Relaxed structures: Im-3m Li(100) on I4/mmm ZrAl3(001)

13 cells of Li(100) on 10 of ZrAl3(001), with [032] along [3-10]; the film is strained by +0.8% and +0.8% in the plane and −1.2% along its normal. The learned potential PET-MAD placed the film on the substrate, for up to three pairs of terminations. DFT then relaxed up to 6 Å on each side of the interface, with the rest of the substrate held and the rest of the film rigid, and the same atoms of each slab alone.

The interface (Al120Li91Zr40), relaxed in r2SCAN+rVV10:
251
Lattice="3.994 11.9819 0 -11.9819 3.994 0 0 0 40.32" pbc="T T F"
Al -5.994 1.998 6.801
Al -2 1.998 6.801
Al -9.988 5.992 6.801
Al -5.994 5.992 6.801
Al -2 5.992 6.801
Al 1.994 5.992 6.801
Al -5.994 9.986 6.801
Al -2 9.986 6.801
Al 1.994 9.986 6.801
Al -5.994 13.98 6.801
Zr -7.99 3.992 6.974
Zr -3.996 3.992 6.974
Zr -0.002 3.992 6.974
Zr -7.99 7.986 6.974
Zr -3.995 7.986 6.974
Zr -0.002 7.986 6.974
Zr -7.99 11.98 6.974
Zr -3.995 11.98 6.974
Zr -0.002 11.98 6.974
Zr 3.993 11.98 6.974
Al -3.994 1.996 8.928
Al 0 1.996 8.928
Al -9.984 3.995 8.928
Al -5.99 3.995 8.928
Al -1.996 3.995 8.928
Al -7.988 5.99 8.928
Al -3.994 5.99 8.928
Al 0 5.99 8.928
Al -9.984 7.989 8.928
Al -5.99 7.989 8.928
Al -1.996 7.989 8.928
Al 1.998 7.989 8.928
Al -7.988 9.984 8.928
Al -3.994 9.984 8.928
Al 0 9.984 8.928
Al -5.99 11.982 8.928
Al -1.996 11.982 8.928
Al 1.998 11.982 8.928
Al -7.988 13.978 8.928
Al -3.994 13.978 8.928
Zr -11.978 3.992 10.945
Zr -7.984 3.992 10.945
Zr -3.99 3.992 10.945
Zr 0.004 3.992 10.945
Zr -7.984 7.986 10.945
Zr -3.99 7.986 10.945
Zr 0.004 7.986 10.945
Zr -7.984 11.98 10.945
Zr -3.99 11.98 10.945
Zr 0.004 11.98 10.945
Al -5.988 1.995 11.114
Al -1.994 1.995 11.114
Al -9.982 5.989 11.114
Al -5.988 5.989 11.114
Al -1.994 5.989 11.114
Al -9.982 9.983 11.114
Al -5.988 9.983 11.114
Al -1.994 9.983 11.114
Al 2 9.983 11.114
Al -5.988 13.977 11.114
Al -3.994 1.997 13.203
Al 0 1.997 13.203
Al -9.985 3.994 13.203
Al -5.991 3.994 13.203
Al -1.997 3.994 13.203
Al -7.988 5.991 13.203
Al -3.994 5.991 13.203
Al 0 5.991 13.203
Al -9.985 7.988 13.203
Al -5.991 7.988 13.203
Al -1.997 7.988 13.203
Al 1.997 7.988 13.203
Al -7.988 9.985 13.203
Al -3.994 9.985 13.203
Al 0 9.985 13.203
Al -5.991 11.982 13.203
Al -1.997 11.982 13.203
Al 1.997 11.982 13.203
Al -7.988 13.979 13.203
Al -3.994 13.979 13.203
Al 0 0 15.345
Al -7.988 3.994 15.345
Al -3.994 3.994 15.345
Al 0 3.994 15.345
Al -7.988 7.988 15.345
Al -3.994 7.988 15.345
Al 0 7.988 15.345
Al -7.988 11.982 15.345
Al -3.994 11.982 15.345
Al 0 11.982 15.345
Zr -5.991 1.997 15.457
Zr -1.997 1.997 15.457
Zr -9.985 5.991 15.457
Zr -5.991 5.991 15.457
Zr -1.997 5.991 15.457
Zr 1.997 5.991 15.457
Zr -5.991 9.985 15.457
Zr -1.997 9.985 15.457
Zr 1.997 9.985 15.457
Zr -5.991 13.979 15.457
Al -3.993 1.994 17.484
Al 0 1.997 17.482
Al -9.986 3.993 17.48
Al -5.99 3.995 17.482
Al -1.996 3.993 17.482
Al -7.986 5.992 17.482
Al -3.993 5.992 17.483
Al 0.002 5.993 17.484
Al -9.984 7.989 17.484
Al -5.99 7.99 17.486
Al -1.996 7.989 17.484
Al 1.997 7.988 17.487
Al -7.988 9.987 17.488
Al -3.994 9.985 17.486
Al 0 9.985 17.488
Al -5.992 11.98 17.485
Al -1.996 11.981 17.485
Al 1.995 11.98 17.486
Al -7.99 13.977 17.484
Al -3.994 13.977 17.481
Zr -2.001 1.993 19.517
Zr -9.984 5.991 19.516
Zr -5.988 5.992 19.522
Zr -1.991 5.99 19.517
Zr 1.999 5.994 19.529
Zr -5.99 9.988 19.53
Zr -1.993 9.989 19.52
Zr 1.993 9.989 19.525
Zr -5.992 13.977 19.515
Zr -1.995 13.976 19.512
Al -7.985 3.988 19.632
Al -3.989 3.988 19.639
Al -0.002 3.992 19.638
Al -7.986 7.991 19.645
Al -3.985 7.991 19.645
Al -3.988 11.984 19.649
Al 3.988 11.979 19.64
Al 0 7.995 19.653
Al -7.99 11.988 19.654
Al -0.002 11.982 19.673
Al -3.996 1.987 21.737
Al -0.023 1.984 21.683
Al -9.99 3.978 21.671
Al -5.971 3.963 21.68
Al -1.997 3.979 21.71
Al -7.989 5.981 21.677
Al -3.97 5.982 21.684
Al -0.012 5.996 21.695
Al -9.993 7.991 21.691
Al -5.978 7.987 21.702
Al -1.987 8 21.714
Al 1.989 8.018 21.709
Al -7.981 9.996 21.721
Al -3.961 10 21.699
Al -5.982 12.004 21.702
Al 1.983 11.974 21.74
Al -7.997 13.988 21.716
Al -3.98 13.978 21.708
Al -0.015 9.996 21.758
Al -1.991 11.992 21.751
Li -5.982 5.931 23.467
Li -10.009 5.966 23.471
Li 1.972 6.021 23.539
Li -5.922 9.999 23.539
Li -7.976 3.978 23.643
Li -1.998 5.97 23.629
Li -5.975 14.021 23.633
Li -1.974 1.976 23.695
Li -6.003 2.068 23.745
Li -11.953 4.005 23.749
Li -0.018 3.959 23.672
Li -7.993 7.934 23.663
Li -3.942 7.97 23.657
Li -7.978 12.047 23.695
Li -3.961 4.031 23.787
Li -0.023 7.989 23.768
Li -2.061 9.978 23.781
Li 1.99 9.977 23.754
Li -4.009 12.03 23.79
Li -0.031 11.991 23.856
Li -5.829 7.713 25.611
Li -7.83 9.989 25.59
Li -8.153 5.792 25.707
Li -10.101 8.039 25.724
Li -0.017 6.067 26.003
Li -6.018 12.077 26.095
Li -1.665 3.837 26.173
Li -7.84 14.057 26.152
Li -4.004 2.181 26.337
Li -11.09 5.439 26.334
Li 2.168 7.73 26.252
Li -4.358 9.948 26.314
Li 2.077 12.027 26.317
Li -8.408 2.821 26.404
Li -5.394 4.968 26.422
Li -2.736 7.309 26.402
Li -0.243 9.722 26.395
Li -2.333 12.274 26.42
Li -7.819 8.031 27.323
Li -1.045 2.258 28.518
Li -5.961 2.872 28.518
Li -3.196 5.023 28.518
Li -8.111 5.637 28.518
Li -0.43 7.173 28.518
Li -5.346 7.788 28.518
Li -10.262 8.402 28.518
Li 2.335 9.324 28.518
Li -2.581 9.938 28.518
Li -7.497 10.553 28.518
Li 0.184 12.089 28.518
Li -4.732 12.703 28.518
Li -6.882 15.468 28.518
Li -3.505 2.567 30.182
Li -8.421 3.182 30.182
Li -0.74 4.718 30.182
Li -5.656 5.332 30.182
Li -10.571 5.947 30.182
Li 2.025 6.868 30.182
Li -2.891 7.483 30.182
Li -7.806 8.097 30.182
Li -0.126 9.633 30.182
Li -5.041 10.248 30.182
Li 2.64 11.784 30.182
Li -2.276 12.399 30.182
Li -7.192 13.013 30.182
Li -1.048 2.265 31.83
Li -5.964 2.88 31.83
Li -3.199 5.03 31.83
Li -8.114 5.645 31.83
Li -0.434 7.181 31.83
Li -5.349 7.795 31.83
Li -10.265 8.41 31.83
Li 2.331 9.331 31.83
Li -2.584 9.946 31.83
Li -7.5 10.56 31.83
Li 0.181 12.097 31.83
Li -4.735 12.711 31.83
Li -6.886 15.476 31.83
Li -3.51 2.574 33.656
Li -8.425 3.188 33.656
Li -0.745 4.724 33.656
Li -5.66 5.339 33.656
Li -10.576 5.953 33.656
Li 2.02 6.875 33.656
Li -2.895 7.49 33.656
Li -7.811 8.104 33.656
Li -0.13 9.64 33.656
Li -5.046 10.255 33.656
Li 2.635 11.791 33.656
Li -2.281 12.405 33.656
Li -7.197 13.02 33.656

The strained slab of Im-3m Li(100) alone (Li91), relaxed in r2SCAN+rVV10:
91
Lattice="3.994 11.9819 0 -11.9819 3.994 0 0 0 24" pbc="T T F"
Li -3.513 2.554 6.86
Li -8.429 3.169 6.86
Li -0.748 4.705 6.86
Li -5.664 5.319 6.86
Li -10.579 5.934 6.86
Li 2.017 6.855 6.86
Li -2.899 7.47 6.86
Li -7.814 8.084 6.86
Li -0.134 9.62 6.86
Li -5.049 10.235 6.86
Li 2.632 11.771 6.86
Li -2.284 12.386 6.86
Li -7.2 13 6.86
Li -1.052 2.245 8.687
Li -5.967 2.86 8.687
Li -3.202 5.01 8.687
Li -8.118 5.625 8.687
Li -0.437 7.161 8.687
Li -5.353 7.775 8.687
Li -10.269 8.39 8.687
Li 2.328 9.311 8.687
Li -2.588 9.926 8.687
Li -7.503 10.54 8.687
Li 0.177 12.076 8.687
Li -4.739 12.691 8.687
Li -6.889 15.456 8.687
Li -3.508 2.548 10.335
Li -8.424 3.162 10.335
Li -0.743 4.698 10.335
Li -5.658 5.313 10.335
Li -10.574 5.927 10.335
Li 2.022 6.849 10.335
Li -2.893 7.463 10.335
Li -7.809 8.078 10.335
Li -0.128 9.614 10.335
Li -5.044 10.229 10.335
Li 2.637 11.765 10.335
Li -2.279 12.379 10.335
Li -7.195 12.994 10.335
Li -1.048 2.238 12.002
Li -5.964 2.853 12.002
Li -3.199 5.003 12.002
Li -8.115 5.618 12.002
Li -0.434 7.154 12.002
Li -5.35 7.768 12.002
Li -10.265 8.383 12.002
Li 2.331 9.304 12.002
Li -2.585 9.919 12.002
Li -7.5 10.533 12.002
Li 0.181 12.069 12.002
Li -4.735 12.684 12.002
Li -6.886 15.449 12.002
Li -3.509 2.548 13.666
Li -8.424 3.162 13.666
Li -0.743 4.698 13.666
Li -5.659 5.313 13.666
Li -10.575 5.927 13.666
Li 2.022 6.849 13.666
Li -2.894 7.463 13.666
Li -7.81 8.078 13.666
Li -0.129 9.614 13.666
Li -5.045 10.228 13.666
Li 2.636 11.764 13.666
Li -2.28 12.379 13.666
Li -7.195 12.993 13.666
Li -1.052 2.246 15.314
Li -5.967 2.86 15.314
Li -3.202 5.011 15.314
Li -8.118 5.625 15.314
Li -0.437 7.161 15.314
Li -5.353 7.776 15.314
Li -10.268 8.39 15.314
Li 2.328 9.312 15.314
Li -2.588 9.927 15.314
Li -7.503 10.541 15.314
Li 0.177 12.077 15.314
Li -4.738 12.691 15.314
Li -6.889 15.457 15.314
Li -3.513 2.554 17.14
Li -8.429 3.169 17.14
Li -0.748 4.705 17.14
Li -5.664 5.32 17.14
Li -10.58 5.934 17.14
Li 2.017 6.856 17.14
Li -2.899 7.47 17.14
Li -7.815 8.085 17.14
Li -0.134 9.621 17.14
Li -5.049 10.235 17.14
Li 2.631 11.771 17.14
Li -2.284 12.386 17.14
Li -7.2 13 17.14

The interface (Al120Li91Zr40), relaxed in r2SCAN+rVV10:
251
Lattice="3.994 11.9819 0 -11.9819 3.994 0 0 0 40.32" pbc="T T F"
Al -4 1.996 6.702
Al -0.006 1.996 6.702
Al -9.988 3.993 6.703
Al -5.994 3.993 6.703
Al -2 3.993 6.703
Al -7.994 5.99 6.702
Al -4 5.99 6.702
Al -0.006 5.99 6.702
Al -9.988 7.987 6.703
Al -5.994 7.987 6.703
Al -2 7.987 6.703
Al 1.994 7.987 6.703
Al -7.994 9.984 6.702
Al -4 9.984 6.702
Al -0.006 9.984 6.702
Al -5.994 11.981 6.703
Al -2 11.981 6.703
Al 1.994 11.981 6.703
Al -7.994 13.978 6.702
Al -4 13.978 6.702
Al -7.993 3.994 8.807
Al -3.999 3.994 8.807
Al -0.005 3.994 8.807
Al -7.993 7.988 8.807
Al -3.999 7.988 8.807
Al -0.005 7.988 8.807
Al -7.993 11.982 8.807
Al -3.999 11.982 8.807
Al -0.005 11.982 8.807
Al 3.989 11.982 8.807
Zr -2.001 1.996 8.903
Zr -9.989 5.99 8.903
Zr -5.995 5.99 8.903
Zr -2.001 5.99 8.903
Zr 1.993 5.99 8.903
Zr -5.995 9.984 8.903
Zr -2.001 9.984 8.903
Zr 1.993 9.984 8.903
Zr -5.995 13.978 8.903
Zr -2.001 13.978 8.903
Al -3.998 1.997 10.937
Al -0.003 1.996 10.937
Al -9.989 3.994 10.936
Al -5.995 3.994 10.936
Al -2.001 3.994 10.936
Al -7.992 5.99 10.937
Al -3.998 5.99 10.937
Al -0.003 5.99 10.937
Al -9.989 7.988 10.936
Al -5.995 7.988 10.936
Al -2.001 7.988 10.936
Al 1.994 7.988 10.936
Al -7.992 9.985 10.937
Al -3.998 9.985 10.937
Al -0.004 9.985 10.937
Al -5.995 11.982 10.936
Al -2.001 11.982 10.936
Al 1.994 11.982 10.936
Al -7.992 13.978 10.937
Al -3.998 13.978 10.937
Zr -5.991 1.997 12.955
Zr -1.997 1.997 12.955
Zr -9.985 5.991 12.955
Zr -5.991 5.991 12.955
Zr -1.997 5.991 12.955
Zr 1.997 5.991 12.955
Zr -5.991 9.985 12.955
Zr -1.997 9.985 12.955
Zr 1.997 9.985 12.955
Zr -5.991 13.979 12.955
Al 0 0 13.067
Al -7.988 3.994 13.067
Al -3.994 3.994 13.067
Al 0 3.994 13.067
Al -7.988 7.988 13.067
Al -3.994 7.988 13.067
Al 0 7.988 13.067
Al -7.988 11.982 13.067
Al -3.994 11.982 13.067
Al 0 11.982 13.067
Al -3.994 1.997 15.209
Al 0 1.997 15.209
Al -9.985 3.994 15.209
Al -5.991 3.994 15.209
Al -1.997 3.994 15.209
Al -7.988 5.991 15.209
Al -3.994 5.991 15.209
Al 0 5.991 15.209
Al -9.985 7.988 15.209
Al -5.991 7.988 15.209
Al -1.997 7.988 15.209
Al 1.997 7.988 15.209
Al -7.988 9.985 15.209
Al -3.994 9.985 15.209
Al 0 9.985 15.209
Al -5.991 11.982 15.209
Al -1.997 11.982 15.209
Al 1.997 11.982 15.209
Al -7.988 13.979 15.209
Al -3.994 13.979 15.209
Al -5.994 2 17.323
Al -1.996 1.999 17.323
Al -9.984 5.993 17.331
Al -5.995 5.991 17.328
Al -1.997 5.99 17.323
Al -9.983 9.984 17.33
Al -5.993 9.983 17.326
Al -1.998 9.984 17.318
Al 1.999 9.986 17.322
Al -5.993 13.982 17.326
Zr 0.001 0.002 17.459
Zr -7.99 3.998 17.462
Zr -3.997 3.996 17.459
Zr 0.003 3.994 17.462
Zr -7.989 7.987 17.465
Zr -3.997 7.986 17.459
Zr 0.003 7.987 17.457
Zr -7.989 11.982 17.46
Zr -3.997 11.983 17.457
Zr 0 11.983 17.455
Al -3.997 2.002 19.481
Al 0.004 1.999 19.49
Al -9.984 4.002 19.497
Al -5.998 4.001 19.494
Al -1.999 3.996 19.488
Al -7.989 5.994 19.507
Al -4 5.988 19.486
Al 0.005 5.99 19.488
Al -9.979 7.987 19.501
Al -5.998 7.982 19.496
Al -1.996 7.984 19.481
Al 2 7.988 19.491
Al -7.989 9.982 19.501
Al -3.998 9.981 19.478
Al 0.003 9.984 19.482
Al -5.996 11.983 19.484
Al -1.998 11.983 19.475
Al 1.999 11.985 19.485
Al -7.988 13.982 19.492
Al -3.998 13.987 19.487
Zr -4.002 7.978 21.447
Zr -3.999 11.98 21.434
Zr -0.005 11.986 21.443
Zr 0.002 0.01 21.465
Zr -7.99 4 21.488
Zr -4.003 4.002 21.465
Zr 0.004 3.992 21.461
Zr -7.984 7.986 21.503
Zr 0 7.987 21.457
Zr -7.981 11.985 21.471
Al -5.998 2.007 21.622
Al -2 2.007 21.629
Al -2 5.983 21.631
Al -9.98 9.982 21.648
Al -5.994 9.979 21.637
Al -2.004 9.983 21.619
Al -5.986 13.985 21.634
Al -9.981 5.998 21.683
Al -5.996 5.989 21.696
Al 1.998 9.988 21.661
Li -2.061 7.976 23.733
Li -4.043 9.967 23.74
Li -2.039 12.06 23.717
Li -4.011 2.029 23.769
Li -0.045 5.952 23.78
Li 1.992 7.946 23.812
Li -0.075 10.005 23.817
Li 2.013 12.029 23.764
Li -7.889 13.978 23.795
Li 0.017 2.056 23.889
Li -9.972 4.032 23.905
Li -2.019 3.959 23.899
Li -3.959 5.925 23.938
Li -7.922 9.989 23.904
Li -5.935 11.962 23.875
Li -4.044 13.978 23.891
Li -6.029 3.94 23.956
Li -7.992 6.042 24.001
Li -5.905 7.976 24.019
Li -9.995 8.124 24.031
Li -0.265 7.875 25.785
Li 2.097 10.029 25.919
Li -2.4 10.228 25.911
Li -0.088 12.143 25.853
Li -7.929 11.969 26.123
Li -7.875 15.88 26.134
Li -1.878 1.777 26.277
Li -4.071 3.603 26.287
Li -8.102 3.995 26.38
Li -5.914 13.742 26.404
Li -0.715 4.726 26.512
Li -3.116 7.453 26.545
Li -7.75 8.336 26.512
Li -2.682 13.14 26.532
Li -5.797 5.931 26.614
Li -10.334 6.427 26.642
Li 1.907 6.418 26.597
Li -5.214 10.424 26.62
Li -0.092 9.879 27.444
Li -0.907 2.481 28.697
Li -5.823 3.095 28.697
Li -10.739 3.71 28.697
Li -3.058 5.246 28.697
Li -7.974 5.861 28.697
Li -0.293 7.397 28.697
Li -5.209 8.011 28.697
Li -10.124 8.626 28.697
Li 2.472 9.547 28.697
Li -2.444 10.162 28.697
Li -7.359 10.776 28.697
Li 0.322 12.312 28.697
Li -4.594 12.927 28.697
Li -3.368 2.791 30.362
Li -8.283 3.405 30.362
Li -0.603 4.941 30.362
Li -5.518 5.556 30.362
Li -10.434 6.17 30.362
Li 2.163 7.092 30.362
Li -2.753 7.706 30.362
Li -7.669 8.321 30.362
Li 0.012 9.857 30.362
Li -4.904 10.471 30.362
Li 2.777 12.007 30.362
Li -2.139 12.622 30.362
Li -7.054 13.236 30.362
Li -0.911 2.489 32.01
Li -5.826 3.103 32.01
Li -10.742 3.718 32.01
Li -3.061 5.254 32.01
Li -7.977 5.868 32.01
Li -0.296 7.404 32.01
Li -5.212 8.019 32.01
Li -10.128 8.633 32.01
Li 2.469 9.555 32.01
Li -2.447 10.169 32.01
Li -7.362 10.784 32.01
Li 0.318 12.32 32.01
Li -4.597 12.934 32.01
Li -3.372 2.797 33.836
Li -8.288 3.412 33.836
Li -0.607 4.948 33.836
Li -5.523 5.562 33.836
Li -10.439 6.177 33.836
Li 2.158 7.098 33.836
Li -2.758 7.713 33.836
Li -7.674 8.327 33.836
Li 0.007 9.864 33.836
Li -4.908 10.478 33.836
Li 2.772 12.014 33.836
Li -2.143 12.629 33.836
Li -7.059 13.243 33.836
